Relaxed crystal structures

Fe5(BO3)4 (P-1), relaxed in r2SCAN+U:
{"group": "P-1", "cell": {"a": 4.52, "b": 5.534, "c": 8.339, "alpha": 90.33, "beta": 90.42, "gamma": 91.46}, "sites": [["Fe", "1a", 0, 0, 0], ["Fe", "2i", 0.012, 0.5003, 0.2003], ["Fe", "2i", 0.4991, 0.997, 0.6786], ["B", "2i", 0.0257, 0.7746, 0.4993], ["B", "2i", 0.4771, 0.2515, 0.002], ["O", "2i", 0.1694, 0.7489, 0.3537], ["O", "2i", 0.1745, 0.7468, 0.6428], ["O", "2i", 0.2316, 0.6773, 0.996], ["O", "2i", 0.2705, 0.1691, 0.5007], ["O", "2i", 0.3203, 0.2057, 0.1421], ["O", "2i", 0.3264, 0.196, 0.8608]]}
